Relaxed structures: Cu(001) on Mo2C(111) (ζ-Fe2N structure)

The metal film is strained to fit the substrate, and the learned potential PET-MAD placed it. DFT then relaxed the substrate's upper half and the film's two nearest planes, with the rest of the film rigid.

The strained film alone (32 Cu atoms), relaxed in r2SCAN+rVV10:
32
Lattice="7.0197 0 0 -3.1715 6.9775 0 0 0 26.4124" pbc="T T F"
Cu 2.967 2.249 13.843
Cu 6.453 0.431 15.445
Cu 2.878 0.483 15.419
Cu 4.78 2.207 15.435
Cu 1.143 2.299 15.405
Cu 3.092 3.987 15.436
Cu -2.029 5.648 15.46
Cu 1.395 5.718 15.451
Cu 1.17 0.485 17.206
Cu 4.671 0.468 17.21
Cu -0.504 2.223 17.196
Cu 3.005 2.236 17.235
Cu 4.873 3.943 17.209
Cu 1.299 3.961 17.21
Cu -0.339 5.698 17.21
Cu 3.181 5.678 17.207
Cu 2.918 0.469 19.048
Cu 6.428 0.469 19.048
Cu 1.247 2.213 19.048
Cu 4.757 2.213 19.048
Cu -0.423 3.957 19.048
Cu 3.087 3.957 19.048
Cu -2.093 5.702 19.048
Cu 1.417 5.702 19.048
Cu 1.163 0.469 20.829
Cu 4.673 0.469 20.829
Cu -0.508 2.213 20.829
Cu 3.002 2.213 20.829
Cu 1.332 3.957 20.829
Cu 4.842 3.957 20.829
Cu -0.338 5.702 20.829
Cu 3.171 5.702 20.829

The substrate's slab alone (12 C and 24 Mo atoms), relaxed in r2SCAN+rVV10:
36
Lattice="7.0197 0 0 -3.1715 6.9775 0 0 0 26.4124" pbc="T T F"
Mo 2.748 0.836 5.5
Mo 5.554 0.463 6.064
C 4.188 2.102 6.064
C 2.575 5.329 6.086
Mo -2.413 5.487 6.278
Mo 0.549 5.262 6.609
C 0.608 3.217 6.891
Mo 2.688 3.382 6.91
C -0.928 6.743 7.039
Mo 5.583 3.144 7.264
Mo 0.728 1.204 7.472
Mo 3.727 0.91 8.03
Mo 2.688 6.031 8.271
Mo -1.433 5.739 8.809
Mo 0.778 3.809 9.06
C 0.285 0.193 9.286
C -1.3 3.682 9.286
Mo 3.641 3.549 9.51
Mo 5.91 1.666 9.886
C 3.814 1.529 10.08
C 2.188 4.955 10.085
Mo 1.722 1.366 10.323
Mo 0.775 6.442 10.542
Mo 3.65 6.126 11.07
Mo -1.232 4.29 11.321
Mo 1.766 3.978 11.905
Mo 3.938 2.049 12.103
C 0.252 5.431 12.305
Mo -0.191 1.809 12.451
C 1.894 1.97 12.482
Mo -1.226 6.903 12.749
Mo 1.736 6.679 13.077
C 5.337 3.108 13.289
Mo 3.956 4.731 13.289
C 3.766 6.837 13.264
Mo -0.244 4.37 13.855

The strained film alone (32 Cu atoms), relaxed in r2SCAN+rVV10:
32
Lattice="7.0197 0 0 -3.1715 6.9775 0 0 0 26.4124" pbc="T T F"
Cu 1.559 0.865 15.501
Cu 5.069 0.865 15.501
Cu -0.112 2.609 15.501
Cu 3.398 2.609 15.501
Cu -1.782 4.354 15.501
Cu 1.728 4.354 15.501
Cu 0.058 6.098 15.501
Cu 3.567 6.098 15.501
Cu -0.196 0.866 17.281
Cu 3.314 0.866 17.281
Cu 1.644 2.611 17.281
Cu 5.153 2.611 17.281
Cu -0.027 4.355 17.281
Cu 3.483 4.355 17.281
Cu -1.697 6.099 17.281
Cu 1.813 6.099 17.281
Cu 1.56 0.867 19.128
Cu 5.069 0.867 19.128
Cu -0.111 2.612 19.128
Cu 3.399 2.612 19.128
Cu -1.781 4.356 19.128
Cu 1.729 4.356 19.128
Cu 0.058 6.1 19.128
Cu 3.568 6.1 19.128
Cu -0.195 0.867 20.908
Cu 3.314 0.867 20.908
Cu 1.644 2.612 20.908
Cu 5.154 2.612 20.908
Cu -0.026 4.356 20.908
Cu 3.484 4.356 20.908
Cu -1.696 6.1 20.908
Cu 1.813 6.1 20.908
